Relaxed structures: P21/c Ba2Bi2O5(100) on C2/c LuNbO4(110)

2 cells of Ba2Bi2O5(100) on 3 of LuNbO4(110), with [011] along [1-1-2]; the film is strained by +0.6% and −2.9% in the plane and +0.9% along its normal. The learned potential PET-MAD placed the film on the substrate, for up to three pairs of terminations. DFT then relaxed up to 6 Å on each side of the interface, with the rest of the substrate held and the rest of the film rigid, and the same atoms of each slab alone.

The interface (24 Ba, 24 Bi, 24 Lu, 24 Nb and 156 O atoms), relaxed in r2SCAN+rVV10:
252
Lattice="-7.3553 5.9421 0 -7.7014 -5.9421 0 0 0 53.76" pbc="T T F"
O -11.198 -0.088 6.575
O -6.179 -0.088 6.575
O -1.161 -0.088 6.575
Lu -12.595 -1.725 7.108
Lu -7.576 -1.725 7.108
Lu -2.557 -1.725 7.108
O -6.718 -3.754 7.192
O -9.055 2.189 7.192
O -4.036 2.189 7.192
O -9.156 -3.226 7.51
O -11.493 2.716 7.51
O -6.474 2.716 7.51
Nb -7.928 -5.079 7.84
Nb -10.265 0.863 7.84
Nb -5.246 0.863 7.84
O -13.937 -0.456 8.194
O -8.918 -0.456 8.194
O -3.899 -0.456 8.194
O -11.539 -1.672 8.865
O -6.52 -1.672 8.865
O -8.857 4.271 8.865
Nb -10.339 -3.134 8.997
Nb -5.32 -3.134 8.997
Nb -7.656 2.808 8.997
O -11.392 0.99 9.436
O -6.373 0.99 9.436
O -1.354 0.99 9.436
O -6.509 -4.338 9.885
O -8.845 1.604 9.885
O -3.826 1.604 9.885
O -9.192 -2.398 10.264
O -4.173 -2.398 10.264
Lu -12.941 -0.463 10.28
Lu -7.922 -0.463 10.28
Lu -2.903 -0.463 10.28
O -6.51 3.544 10.264
Lu -8.068 -3.948 11.459
O -11.838 -2.035 11.475
O -6.819 -2.035 11.475
Lu -10.405 1.994 11.459
Lu -5.386 1.994 11.459
O -9.155 3.907 11.475
O -14.472 -0.109 11.893
O -9.454 -0.109 11.893
O -4.435 -0.109 11.893
O -11.963 0.505 12.188
O -6.944 0.505 12.188
O -1.925 0.505 12.188
Nb -10.6 -1.422 12.694
Nb -5.582 -1.422 12.694
Nb -7.918 4.52 12.694
O -9.389 -2.797 12.996
O -4.37 -2.797 12.996
O -6.707 3.146 12.996
O -6.966 -3.868 13.412
O -9.302 2.074 13.412
O -4.283 2.074 13.412
Nb -13.11 0.7 13.714
Nb -8.091 0.7 13.714
Nb -3.072 0.7 13.714
O -11.747 -1.228 14.22
O -6.729 -1.228 14.22
O -1.71 -1.228 14.22
O -14.257 -0.614 14.515
O -9.238 -0.614 14.515
O -4.219 -0.614 14.515
Lu -8.264 -2.716 14.929
Lu -10.6 3.226 14.929
Lu -5.582 3.226 14.929
O -11.899 1.321 14.976
O -6.88 1.321 14.976
O -1.861 1.321 14.976
O -7.139 -4.277 16.073
Lu -10.774 -0.239 16.121
Lu -5.755 -0.239 16.121
Lu -0.736 -0.239 16.121
O -9.475 1.666 16.073
O -4.456 1.666 16.073
O -9.8 -2.341 16.535
O -4.781 -2.341 16.535
O -7.117 3.601 16.535
O -12.309 -1.727 16.83
O -7.29 -1.727 16.83
O -2.271 -1.727 16.83
Nb -5.928 -3.655 17.336
Nb -8.264 2.288 17.336
Nb -3.245 2.288 17.336
O -12.072 0.913 17.638
O -7.053 0.913 17.638
O -2.034 0.913 17.638
O -14.667 -0.159 18.054
O -9.648 -0.159 18.054
O -4.629 -0.159 18.054
Nb -8.437 -1.533 18.356
Nb -3.418 -1.533 18.356
Nb -5.755 4.409 18.356
O -7.074 -3.46 18.862
O -9.411 2.482 18.862
O -4.392 2.482 18.862
O -4.559 -2.857 19.164
O -9.578 -2.846 19.163
O -6.9 3.096 19.157
Lu -8.615 -4.956 19.575
O -12.239 -0.915 19.604
O -7.198 -0.907 19.572
O -2.185 -0.911 19.58
Lu -10.966 0.992 19.564
Lu -5.944 1.001 19.564
Lu -6.094 -2.494 20.716
O -9.848 -0.573 20.709
O -4.847 -0.548 20.741
Lu -11.127 -2.469 20.778
Lu -8.433 3.46 20.762
O -7.171 5.347 20.777
O -7.48 1.408 21.135
O -2.457 1.42 21.139
O -12.484 1.344 21.192
O -7.619 -3.956 21.49
O -9.967 1.987 21.491
O -4.941 2.007 21.594
Nb -8.683 0.176 21.937
Nb -13.676 0.084 22.046
Nb -3.66 0.177 21.985
O -7.485 -1.293 22.121
O -2.518 -1.312 22.153
O -12.505 -1.351 22.262
O -5.101 -2.496 22.756
O -10.068 -2.428 22.817
O -7.433 3.425 22.906
Nb -8.751 -3.788 23.036
Nb -11.149 2.08 23.058
Nb -6.039 2.165 23.203
O -9.839 0.321 23.42
O -7.549 -5.684 23.491
O -4.807 0.249 23.5
O -2.271 0.874 23.735
Lu -6.376 -1.212 23.814
O -12.282 0.778 23.853
O -7.229 0.799 23.873
Lu -8.834 4.741 23.962
Lu -11.286 -1.193 24.107
O -7.74 -2.938 24.35
O -10.2 2.924 24.395
O -5.088 3.017 24.532
O -10.267 -0.786 25.974
O -1.885 -0.833 26.019
Bi -9.315 1.112 26.289
Bi -1.554 1.222 26.539
Bi -6.959 4.326 26.734
Bi -7.277 -1.579 26.837
O -10.62 1.559 27.825
O -8.095 0.016 27.919
O -0.244 0.1 27.907
O -8.117 -2.988 28.048
O -5.569 -1.583 27.989
O -3.046 1.286 27.964
O -7.894 2.953 27.954
O -5.349 4.258 28.066
Ba -2.999 -1.629 28.238
Ba -10.595 -1.634 28.397
Ba -13.051 1.42 28.436
Ba -5.577 1.411 28.371
Ba -9.278 1.448 30.178
Ba -1.758 1.41 30.293
Ba -6.731 -1.522 30.405
Ba -6.576 4.412 30.359
O -11.792 -0.069 30.637
O -4.3 -3.061 30.7
O -4.316 -0.075 30.69
O -6.754 1.518 30.723
O -4.103 2.875 30.712
O -9.116 4.445 30.679
O -6.936 -4.431 30.756
O -9.244 -1.525 30.751
Bi -10.825 -1.299 32.041
Bi -3.296 -1.299 32.041
Bi -12.684 1.661 32.046
Bi -5.156 1.661 32.046
O -6.189 -2.429 32.972
O -9.858 0.536 32.978
O -2.33 0.536 32.978
O -6.016 3.513 32.972
Bi -9.069 -3.567 33.913
Bi -7.037 -0.58 33.901
Bi -8.896 2.375 33.913
Bi -6.864 5.362 33.901
O -10.638 -3.375 35.235
O -8.115 -1.782 35.237
O -12.973 -0.484 35.227
O -5.445 -0.484 35.227
O -10.465 2.567 35.235
O -7.942 4.16 35.237
O -8.053 -4.762 35.302
O -7.88 1.181 35.302
Ba -5.633 -3.289 35.649
Ba -10.449 -0.306 35.639
Ba -2.921 -0.306 35.639
Ba -5.46 2.653 35.649
Ba -9.402 -3.231 37.599
Ba -14.22 -0.245 37.579
Ba -6.691 -0.245 37.579
Ba -9.23 2.711 37.599
O -11.804 1.222 37.939
O -4.275 1.222 37.939
O -6.877 -3.061 38
O -11.736 -1.755 37.997
O -4.208 -1.755 37.997
O -9.216 -0.168 37.999
O -1.688 -0.168 37.999
O -6.704 2.881 38
Bi -5.29 -2.959 39.329
Bi -10.786 0.024 39.324
Bi -3.258 0.024 39.324
Bi -5.117 2.983 39.329
O -9.993 -4.083 40.261
O -13.679 -1.106 40.255
O -6.151 -1.106 40.255
O -9.82 1.859 40.261
Bi -7.171 -5.199 41.184
Bi -9.03 -2.244 41.196
Bi -6.998 0.743 41.184
Bi -8.857 3.698 41.196
O -10.623 -2.009 42.496
O -3.095 -2.009 42.496
O -8.102 -0.476 42.489
O -12.971 0.823 42.546
O -5.442 0.823 42.546
O -7.929 5.466 42.489
O -8.05 -3.436 42.598
O -7.877 2.506 42.598
Ba -10.437 0.986 42.918
Ba -2.908 0.986 42.918
Ba -5.61 -1.997 42.977
Ba -5.437 3.945 42.977
Ba -9.343 -2.003 44.797
Ba -9.17 3.939 44.797
Ba -6.944 -4.851 44.922
Ba -6.771 1.092 44.922
O -11.838 2.47 45.188
O -4.31 2.47 45.188
O -6.853 -1.665 45.324
O -9.276 1.192 45.286
O -1.748 1.192 45.286
O -6.68 4.277 45.324
O -11.452 -0.64 45.449
O -3.924 -0.64 45.449
Bi -11.004 1.161 46.571
Bi -3.476 1.161 46.571
Bi -12.893 -1.616 46.742
Bi -5.365 -1.616 46.742
O -13.182 0.419 47.147
O -5.654 0.419 47.147

The strained slab of P21/c Ba2Bi2O5(100) alone (24 Ba, 24 Bi and 60 O atoms), relaxed in r2SCAN+rVV10:
108
Lattice="-7.3553 5.9421 0 -7.7014 -5.9421 0 0 0 34.56" pbc="T T F"
O -9.438 -0.959 6.762
O -1.911 -0.959 6.763
Bi -9.068 1.07 7.173
Bi -1.539 1.07 7.174
Bi -7.309 -1.755 7.323
Bi -7.138 4.186 7.323
O -7.662 0.048 8.461
O -0.135 0.048 8.463
O -5.581 -1.865 8.62
O -10.538 1.18 8.596
O -3.009 1.182 8.596
O -5.408 4.077 8.62
O -8.201 -3.063 8.672
O -8.03 2.879 8.672
Ba -10.616 -1.66 8.962
Ba -3.087 -1.659 8.963
Ba -13.035 1.408 9.108
Ba -5.506 1.407 9.109
Ba -9.293 1.425 10.947
Ba -1.764 1.426 10.947
Ba -6.755 -1.548 10.962
Ba -6.582 4.394 10.962
O -11.863 -0.094 11.325
O -4.333 -0.094 11.325
O -6.952 -4.428 11.399
O -4.291 -3.084 11.364
O -9.293 -1.49 11.353
O -6.779 1.513 11.399
O -4.119 2.858 11.364
O -9.12 4.452 11.354
Bi -10.847 -1.307 12.696
Bi -3.319 -1.307 12.696
Bi -12.706 1.652 12.702
Bi -5.178 1.652 12.702
O -6.212 -2.437 13.628
O -9.88 0.528 13.634
O -2.352 0.528 13.634
O -6.039 3.505 13.628
Bi -9.091 -3.575 14.569
Bi -7.059 -0.588 14.557
Bi -8.918 2.367 14.569
Bi -6.886 5.354 14.557
O -10.661 -3.383 15.891
O -8.137 -1.791 15.893
O -12.995 -0.492 15.883
O -5.467 -0.492 15.883
O -10.487 2.559 15.891
O -7.964 4.151 15.893
O -8.075 -4.77 15.958
O -7.902 1.172 15.958
Ba -5.656 -3.297 16.305
Ba -10.471 -0.315 16.294
Ba -2.943 -0.315 16.294
Ba -5.482 2.645 16.305
Ba -14.242 -0.253 18.234
Ba -6.714 -0.253 18.234
Ba -9.425 -3.239 18.255
Ba -9.252 2.703 18.255
O -11.826 1.214 18.595
O -4.298 1.214 18.595
O -6.899 -3.07 18.656
O -11.758 -1.763 18.652
O -4.23 -1.763 18.652
O -9.238 -0.176 18.654
O -1.71 -0.176 18.654
O -6.726 2.873 18.656
Bi -5.313 -2.967 19.985
Bi -10.809 0.016 19.979
Bi -3.28 0.016 19.979
Bi -5.139 2.975 19.985
O -6.173 -1.115 20.911
O -9.842 1.851 20.917
O -2.314 1.851 20.917
O -6 4.827 20.911
Bi -7.194 -5.208 21.84
Bi -7.021 0.734 21.84
Bi -9.052 -2.253 21.851
Bi -8.879 3.689 21.851
O -8.125 -0.484 23.145
O -7.952 5.458 23.145
O -10.645 -2.017 23.152
O -3.117 -2.017 23.152
O -12.993 0.815 23.202
O -5.465 0.815 23.202
O -8.072 -3.445 23.254
O -7.899 2.497 23.254
Ba -5.632 -2.005 23.633
Ba -10.459 0.978 23.574
Ba -2.931 0.978 23.574
Ba -5.459 3.937 23.633
Ba -9.365 -2.011 25.453
Ba -9.192 3.931 25.453
Ba -6.966 -4.859 25.578
Ba -6.793 1.083 25.578
O -11.86 2.462 25.844
O -4.332 2.462 25.844
O -9.298 1.184 25.942
O -1.77 1.184 25.942
O -6.876 -1.673 25.98
O -6.703 4.269 25.98
O -11.475 -0.648 26.105
O -3.946 -0.648 26.105
Bi -11.026 1.153 27.226
Bi -3.498 1.153 27.226
Bi -12.915 -1.625 27.398
Bi -5.387 -1.625 27.398
O -13.204 0.41 27.802
O -5.676 0.41 27.802
